Relaxed structures: Fm-3m BaF2(111) on I41/a CaWO4(112)

6 cells of BaF2(111) on 2 of CaWO4(112), with [1-21] along [1-10]; the film is strained by +3.1% and −2.0% in the plane and −0.3% along its normal. The learned potential PET-MAD placed the film on the substrate, for up to three pairs of terminations. DFT then relaxed up to 6 Å on each side of the interface, with the rest of the substrate held and the rest of the film rigid, and the same atoms of each slab alone.

The interface (36 Ba, 24 Ca, 72 F, 96 O and 24 W atoms), relaxed in r2SCAN+rVV10:
252
Lattice="0 7.3846 0 -13.464 0 0 0 0 53.76" pbc="T T F"
O -13.268 5.688 7.235
O -6.536 5.688 7.235
O -9.557 5.942 8.158
O -2.825 5.942 8.158
O -11.752 0.399 8.367
O -5.02 0.399 8.367
O -9.149 1.527 8.544
O -2.417 1.527 8.544
W -10.117 0.044 8.94
W -3.385 0.044 8.94
W -13.462 5.483 8.922
W -6.73 5.483 8.922
Ca -6.837 1.698 9.108
Ca -0.105 1.698 9.108
Ca -9.975 3.776 9.067
Ca -3.243 3.776 9.067
O -7.674 3.942 9.114
O -0.942 3.942 9.114
O -11.854 5.08 9.632
O -5.122 5.08 9.632
O -7.436 6.965 9.727
O -0.704 6.965 9.727
O -11.46 2.258 10.301
O -4.728 2.258 10.301
O -10.133 7.13 10.727
O -3.401 7.13 10.727
O -7.493 2.203 11.281
O -0.76 2.203 11.281
O -9.673 4.058 11.37
O -2.941 4.058 11.37
O -7.091 5.136 11.805
O -0.359 5.136 11.805
W -11.451 1.849 12.044
W -4.719 1.849 12.044
Ca -11.461 5.554 12.027
Ca -4.729 5.554 12.027
Ca -8.114 7.351 12.044
Ca -1.382 7.351 12.044
W -8.081 3.684 12.089
W -1.349 3.684 12.089
O -12.452 0.387 12.289
O -5.72 0.387 12.289
O -9.841 1.552 12.76
O -3.108 1.552 12.76
O -12.102 3.298 12.864
O -5.37 3.298 12.864
O -9.43 5.851 13.401
O -2.697 5.851 13.401
O -8.112 3.38 13.844
O -1.38 3.38 13.844
O -12.161 5.915 14.369
O -5.429 5.915 14.369
O -7.699 0.312 14.474
O -0.967 0.312 14.474
O -11.818 1.469 14.891
O -5.086 1.469 14.891
W -12.807 0 15.166
W -6.075 0 15.166
Ca -9.441 1.846 15.166
Ca -2.709 1.846 15.166
Ca -12.807 3.692 15.166
Ca -6.075 3.692 15.166
W -9.441 5.538 15.166
W -2.709 5.538 15.166
O -10.43 4.069 15.442
O -3.698 4.069 15.442
O -7.818 5.226 15.858
O -1.086 5.226 15.858
O -10.088 7.008 15.964
O -3.356 7.008 15.964
O -7.404 2.158 16.489
O -0.672 2.158 16.489
O -12.819 7.072 16.931
O -6.087 7.072 16.931
O -10.136 2.223 17.456
O -3.404 2.223 17.456
O -12.406 4.004 17.561
O -5.674 4.004 17.561
O -9.793 5.162 17.978
O -3.061 5.162 17.978
Ca -10.782 0 18.254
Ca -4.05 0 18.254
W -7.416 1.846 18.254
W -0.684 1.846 18.254
W -10.782 3.692 18.254
W -4.05 3.692 18.254
Ca -7.416 5.538 18.254
Ca -0.684 5.538 18.254
O -8.405 0.377 18.529
O -1.673 0.377 18.529
O -12.525 1.534 18.946
O -5.793 1.534 18.946
O -8.063 3.315 19.051
O -1.331 3.315 19.051
O -12.111 5.851 19.576
O -5.379 5.851 19.576
O -10.794 3.38 20.018
O -4.062 3.38 20.018
O -8.13 5.927 20.549
O -10.392 0.337 20.626
O -1.371 5.92 20.553
O -3.654 0.281 20.661
O -7.777 1.468 21.101
O -1.048 1.456 21.103
W -8.786 0.01 21.335
Ca -5.39 1.848 21.343
Ca -12.11 1.866 21.335
W -5.39 5.521 21.33
W -12.114 5.556 21.345
Ca -8.766 3.72 21.371
Ca -2.04 3.675 21.365
W -2.034 7.369 21.366
O -6.384 4.065 21.605
O -13.11 4.103 21.7
O -10.509 5.242 22.045
O -3.785 5.196 22.042
O -6.038 6.99 22.126
O -12.722 7.028 22.151
O -3.391 2.092 22.685
O -10.104 2.22 22.67
O -2.018 6.992 23.115
O -8.846 7.09 23.096
O -12.799 2.205 23.572
O -5.939 2.246 23.694
O -1.615 4.114 23.738
O -8.308 4.142 23.776
O -5.749 5.166 24.238
W -13.445 3.704 24.333
O -12.482 5.225 24.288
Ca -6.789 7.324 24.286
Ca -13.429 0.119 24.38
W -9.928 1.933 24.437
Ca -3.407 5.527 24.437
W -3.579 1.813 24.456
W -6.728 3.681 24.496
Ca -10.121 5.645 24.652
O -4.513 0.316 24.894
O -8.229 1.67 24.914
O -10.924 0.527 24.963
O -1.988 1.409 25.106
O -10.517 3.344 25.327
O -4.006 3.335 25.29
F -8.108 6.272 25.872
O -0.142 3.254 26.017
O -6.819 3.553 26.251
F -0.049 7.173 26.518
F -2.647 5.73 26.572
F -11.001 5.719 26.875
F -4.547 1.786 27.631
F -9.151 1.925 27.61
Ba -11.306 0.739 27.91
Ba -2.307 0.689 27.857
Ba -4.51 4.263 27.911
Ba -9.025 4.398 27.92
Ba -6.902 0.867 27.957
Ba -13.44 4.82 27.998
F -2.12 3.306 28.713
F -11.455 3.319 28.783
F -4.74 6.701 28.761
F -9.019 6.84 28.875
F -6.791 3.334 28.963
F -0.098 7.184 29.071
F -2.397 0.737 30.536
F -11.269 0.743 30.582
F -6.821 0.75 30.568
F -9.084 4.409 30.595
F -4.499 4.387 30.591
F -0.074 4.496 30.615
Ba -4.585 6.907 31.444
Ba -11.296 3.228 31.472
Ba -6.806 3.232 31.528
Ba -2.308 3.22 31.461
Ba -9.058 6.915 31.491
Ba -0.086 6.945 31.585
F -9.056 2.032 32.388
F -4.568 2.032 32.388
F -0.08 2.032 32.388
F -11.3 5.724 32.388
F -6.812 5.724 32.388
F -2.324 5.724 32.388
F -11.3 3.21 34.169
F -6.812 3.21 34.169
F -2.324 3.21 34.169
F -9.056 6.902 34.169
F -4.568 6.902 34.169
F -0.08 6.902 34.169
Ba -9.056 2.005 35.05
Ba -4.568 2.005 35.05
Ba -0.08 2.005 35.05
Ba -11.3 5.698 35.05
Ba -6.812 5.698 35.05
Ba -2.324 5.698 35.05
F -11.3 0.801 35.93
F -6.812 0.801 35.93
F -2.324 0.801 35.93
F -9.056 4.493 35.93
F -4.568 4.493 35.93
F -0.08 4.493 35.93
F -9.056 1.979 37.712
F -4.568 1.979 37.712
F -0.08 1.979 37.712
F -11.3 5.671 37.712
F -6.812 5.671 37.712
F -2.324 5.671 37.712
Ba -11.3 0.774 38.592
Ba -6.812 0.774 38.592
Ba -2.324 0.774 38.592
Ba -9.056 4.467 38.592
Ba -4.568 4.467 38.592
Ba -0.08 4.467 38.592
F -11.3 3.262 39.473
F -6.812 3.262 39.473
F -2.324 3.262 39.473
F -9.056 6.955 39.473
F -4.568 6.955 39.473
F -0.08 6.955 39.473
F -11.3 0.748 41.254
F -6.812 0.748 41.254
F -2.324 0.748 41.254
F -9.056 4.441 41.254
F -4.568 4.441 41.254
F -0.08 4.441 41.254
Ba -11.305 3.241 42.146
Ba -6.817 3.241 42.146
Ba -2.329 3.241 42.146
Ba -9.061 6.933 42.146
Ba -4.573 6.933 42.146
Ba -0.085 6.933 42.146
F -9.055 2.042 43.05
F -4.567 2.042 43.05
F -0.079 2.042 43.05
F -11.299 5.734 43.05
F -6.811 5.734 43.05
F -2.323 5.734 43.05
F -11.301 3.217 44.786
F -6.813 3.217 44.786
F -2.325 3.217 44.786
F -9.057 6.909 44.786
F -4.569 6.909 44.786
F -0.081 6.909 44.786
Ba -9.059 2.009 45.686
Ba -4.571 2.009 45.686
Ba -0.083 2.009 45.686
Ba -11.303 5.702 45.686
Ba -6.815 5.702 45.686
Ba -2.327 5.702 45.686
F -11.3 0.799 46.5
F -6.811 0.799 46.5
F -2.323 0.799 46.5
F -9.055 4.491 46.5
F -4.567 4.491 46.5
F -0.079 4.491 46.5

The strained slab of Fm-3m BaF2(111) alone (36 Ba and 72 F atoms), relaxed in r2SCAN+rVV10:
108
Lattice="0 7.3846 0 -13.464 0 0 0 0 33.6" pbc="T T F"
F -9.054 1.976 7.125
F -4.568 1.977 7.123
F -0.078 1.979 7.122
F -11.299 5.669 7.122
F -6.812 5.67 7.128
F -2.322 5.668 7.124
Ba -11.303 0.765 7.935
Ba -6.812 0.764 7.935
Ba -2.327 0.763 7.934
Ba -9.058 4.457 7.936
Ba -4.569 4.455 7.937
Ba -0.081 4.457 7.934
F -2.322 3.25 8.836
F -11.3 3.252 8.837
F -6.809 3.251 8.839
F -9.057 6.943 8.837
F -4.567 6.943 8.836
F -0.078 6.944 8.834
F -11.3 0.744 10.57
F -6.81 0.742 10.571
F -2.324 0.742 10.57
F -9.055 4.435 10.572
F -4.566 4.436 10.572
F -0.079 4.435 10.572
Ba -11.3 3.233 11.475
Ba -6.812 3.232 11.474
Ba -2.324 3.233 11.475
Ba -9.057 6.924 11.475
Ba -4.568 6.925 11.475
Ba -0.081 6.925 11.473
F -9.053 2.035 12.366
F -4.565 2.035 12.366
F -0.077 2.035 12.366
F -11.297 5.727 12.366
F -6.809 5.727 12.366
F -2.321 5.727 12.366
F -11.297 3.213 14.148
F -6.81 3.213 14.148
F -2.322 3.213 14.148
F -9.053 6.905 14.148
F -4.566 6.905 14.148
F -0.077 6.905 14.148
Ba -9.053 2.009 15.028
Ba -4.565 2.009 15.028
Ba -0.077 2.009 15.028
Ba -11.297 5.701 15.028
Ba -6.809 5.701 15.028
Ba -2.321 5.701 15.028
F -11.297 0.804 15.909
F -6.809 0.804 15.909
F -2.321 0.804 15.909
F -9.053 4.496 15.909
F -4.565 4.496 15.909
F -0.077 4.496 15.909
F -9.053 1.982 17.69
F -4.566 1.982 17.69
F -0.077 1.982 17.69
F -11.297 5.675 17.69
F -6.81 5.675 17.69
F -2.322 5.675 17.69
Ba -11.297 0.778 18.571
Ba -6.809 0.778 18.571
Ba -2.321 0.778 18.571
Ba -9.053 4.47 18.571
Ba -4.565 4.47 18.571
Ba -0.077 4.47 18.571
F -11.297 3.266 19.451
F -6.809 3.266 19.451
F -2.321 3.266 19.451
F -9.053 6.958 19.451
F -4.565 6.958 19.451
F -0.077 6.958 19.451
F -11.297 0.752 21.233
F -6.81 0.752 21.233
F -2.322 0.752 21.233
F -9.053 4.444 21.233
F -4.566 4.444 21.233
F -0.077 4.444 21.233
Ba -11.303 3.244 22.125
Ba -6.815 3.244 22.125
Ba -2.327 3.244 22.125
Ba -9.059 6.937 22.125
Ba -4.571 6.937 22.125
Ba -0.083 6.937 22.125
F -9.053 2.045 23.028
F -4.565 2.045 23.028
F -0.077 2.045 23.028
F -11.297 5.737 23.028
F -6.809 5.737 23.028
F -2.321 5.737 23.028
F -11.299 3.22 24.764
F -6.811 3.22 24.764
F -2.323 3.22 24.764
F -9.055 6.912 24.764
F -4.567 6.912 24.764
F -0.079 6.912 24.764
Ba -9.057 2.013 25.665
Ba -4.569 2.013 25.665
Ba -0.081 2.013 25.665
Ba -11.301 5.705 25.665
Ba -6.813 5.705 25.665
Ba -2.325 5.705 25.665
F -11.297 0.802 26.478
F -6.809 0.802 26.478
F -2.321 0.802 26.478
F -9.053 4.494 26.478
F -4.565 4.494 26.478
F -0.077 4.494 26.478
